Relaxed crystal structures

Pb3Th5O4 (P4/mmm), relaxed in r2SCAN:
{"group": "P4/mmm", "cell": {"a": 4.026, "c": 16.898}, "sites": [["Th", "1a", 0, 0, 0], ["Pb", "2h", 0.5, 0.5, 0.1145], ["Th", "2g", 0, 0, 0.2274], ["O", "4i", 0, 0.5, 0.307], ["Th", "2h", 0.5, 0.5, 0.3807], ["Pb", "1b", 0, 0, 0.5]]}

PbU2O2 (I4/mmm), relaxed in r2SCAN:
{"group": "I4/mmm", "cell": {"a": 3.917, "c": 13.348}, "sites": [["U", "4e", 0, 0, 0.3446], ["Pb", "2a", 0, 0, 0], ["O", "4d", 0, 0.5, 0.25]]}

PbTh2O2 (P-3m1), relaxed in r2SCAN:
{"group": "P-3m1", "cell": {"a": 4.045, "c": 7.789}, "sites": [["Pb", "1a", 0, 0, 0], ["Th", "2d", "1/3", "2/3", 0.3073], ["O", "2d", "1/3", "2/3", 0.6107]]}

Ba3Pb4Zr2O7S4 (I4/mmm), relaxed in r2SCAN:
{"group": "I4/mmm", "cell": {"a": 4.209, "c": 46.006}, "sites": [["Ba", "2a", 0, 0, 0], ["O", "2b", 0, 0, 0.5], ["Zr", "4e", 0, 0, 0.4537], ["O", "8g", 0, 0.5, 0.0456], ["O", "4e", 0, 0, 0.4085], ["Ba", "4e", 0, 0, 0.0877], ["Pb", "4e", 0, 0, 0.349], ["S", "4e", 0, 0, 0.1547], ["Pb", "4e", 0, 0, 0.2177], ["S", "4e", 0, 0, 0.2847]]}

Ba6Pb10Zr5O16S10 (I4/mmm), relaxed in r2SCAN:
{"group": "I4/mmm", "cell": {"a": 4.211, "c": 107.089}, "sites": [["Zr", "2a", 0, 0, 0], ["O", "4c", 0, 0.5, 0], ["O", "4e", 0, 0, 0.0196], ["Ba", "4e", 0, 0, 0.4804], ["Zr", "4e", 0, 0, 0.0393], ["O", "8g", 0, 0.5, 0.0392], ["O", "4e", 0, 0, 0.0588], ["Ba", "4e", 0, 0, 0.4414], ["Zr", "4e", 0, 0, 0.0788], ["O", "8g", 0, 0.5, 0.0784], ["O", "4e", 0, 0, 0.0982], ["Ba", "4e", 0, 0, 0.4036], ["Pb", "4e", 0, 0, 0.1237], ["S", "4e", 0, 0, 0.3748], ["S", "4e", 0, 0, 0.1515], ["Pb", "4e", 0, 0, 0.3477], ["Pb", "4e", 0, 0, 0.1802], ["S", "4e", 0, 0, 0.3194], ["S", "4e", 0, 0, 0.2078], ["Pb", "4e", 0, 0, 0.292], ["Pb", "4e", 0, 0, 0.2361], ["S", "4e", 0, 0, 0.2637]]}

Ba6Pb10Zr5O16Se4S6 (I4/mmm), relaxed in r2SCAN:
{"group": "I4/mmm", "cell": {"a": 4.235, "c": 107.961}, "sites": [["Zr", "2a", 0, 0, 0], ["O", "4c", 0, 0.5, 0], ["O", "4e", 0, 0, 0.0194], ["Ba", "4e", 0, 0, 0.4806], ["Zr", "4e", 0, 0, 0.0389], ["O", "8g", 0, 0.5, 0.0388], ["O", "4e", 0, 0, 0.0582], ["Ba", "4e", 0, 0, 0.4421], ["Zr", "4e", 0, 0, 0.0779], ["O", "8g", 0, 0.5, 0.0776], ["O", "4e", 0, 0, 0.0971], ["Ba", "4e", 0, 0, 0.4048], ["Pb", "4e", 0, 0, 0.1228], ["Se", "4e", 0, 0, 0.3753], ["S", "4e", 0, 0, 0.1513], ["Pb", "4e", 0, 0, 0.3474], ["Pb", "4e", 0, 0, 0.1793], ["S", "4e", 0, 0, 0.3198], ["Se", "4e", 0, 0, 0.2077], ["Pb", "4e", 0, 0, 0.2921], ["Pb", "4e", 0, 0, 0.2365], ["S", "4e", 0, 0, 0.2638]]}

Ba9Pb16Zr8O25Se2S14 (I4/mmm), relaxed in r2SCAN:
{"group": "I4/mmm", "cell": {"a": 4.22, "c": 168.559}, "sites": [["O", "2a", 0, 0, 0], ["Ba", "2b", 0, 0, 0.5], ["Zr", "4e", 0, 0, 0.0125], ["O", "8g", 0, 0.5, 0.0125], ["O", "4e", 0, 0, 0.0249], ["Ba", "4e", 0, 0, 0.4751], ["Zr", "4e", 0, 0, 0.0374], ["O", "8g", 0, 0.5, 0.0374], ["O", "4e", 0, 0, 0.0498], ["Ba", "4e", 0, 0, 0.4502], ["Zr", "4e", 0, 0, 0.0623], ["O", "8g", 0, 0.5, 0.0623], ["O", "4e", 0, 0, 0.0747], ["Ba", "4e", 0, 0, 0.4255], ["Zr", "4e", 0, 0, 0.0873], ["O", "8g", 0, 0.5, 0.0871], ["O", "4e", 0, 0, 0.0997], ["Ba", "4e", 0, 0, 0.4015], ["Pb", "4e", 0, 0, 0.1158], ["S", "4e", 0, 0, 0.3832], ["S", "4e", 0, 0, 0.1335], ["Pb", "4e", 0, 0, 0.366], ["Pb", "4e", 0, 0, 0.1518], ["S", "4e", 0, 0, 0.3481], ["S", "4e", 0, 0, 0.1694], ["Pb", "4e", 0, 0, 0.3307], ["Pb", "4e", 0, 0, 0.1876], ["Se", "4e", 0, 0, 0.3123], ["S", "4e", 0, 0, 0.2055], ["Pb", "4e", 0, 0, 0.2942], ["Pb", "4e", 0, 0, 0.2234], ["S", "4e", 0, 0, 0.2765], ["S", "4e", 0, 0, 0.2411], ["Pb", "4e", 0, 0, 0.2589]]}

Ba9Pb16Zr6Ti2O25Se2S14 (Fmm2), relaxed in r2SCAN:
{"group": "Fmm2", "cell": {"a": 5.954, "b": 167.269, "c": 5.964}, "sites": [["O", "4a", 0, 0, 0.984], ["Ba", "4a", 0, 0, 0.5223], ["Ti", "8c", 0, 0.0115, 0.0402], ["O", "16e", 0.2348, 0.0116, 0.2378], ["O", "8c", 0, 0.023, 0.9881], ["Ba", "8c", 0, 0.0232, 0.5138], ["Zr", "8c", 0, 0.0356, 0.0026], ["O", "16e", 0.2497, 0.0357, 0.2501], ["O", "8c", 0, 0.0482, 0.9989], ["Ba", "8c", 0, 0.0481, 0.5014], ["Zr", "8c", 0, 0.0607, 0.0003], ["O", "16e", 0.25, 0.0607, 0.25], ["O", "8c", 0, 0.0733, -0.0002], ["Ba", "8c", 0, 0.0731, 0.5003], ["Zr", "8c", 0, 0.086, 0.0001], ["O", "16e", 0.25, 0.0858, 0.2499], ["O", "8c", 0, 0.0984, -0.0001], ["Ba", "8c", 0, 0.0973, 0.5002], ["Pb", "8c", 0, 0.1148, 0.0009], ["S", "8c", 0, 0.1157, 0.5033], ["S", "8c", 0, 0.1326, 0.0022], ["Pb", "8c", 0, 0.1331, 0.5021], ["Pb", "8c", 0, 0.151, 0.0022], ["S", "8c", 0, 0.1511, 0.5023], ["S", "8c", 0, 0.1687, 0.0023], ["Pb", "8c", 0, 0.1686, 0.5023], ["Pb", "8c", 0, 0.1871, 0.0024], ["Se", "8c", 0, 0.1872, 0.5024], ["S", "8c", 0, 0.2052, 0.0024], ["Pb", "8c", 0, 0.2055, 0.5025], ["Pb", "8c", 0, 0.2231, 0.0025], ["S", "8c", 0, 0.2233, 0.5024], ["S", "8c", 0, 0.241, 0.0024], ["Pb", "8c", 0, 0.2411, 0.5025]]}
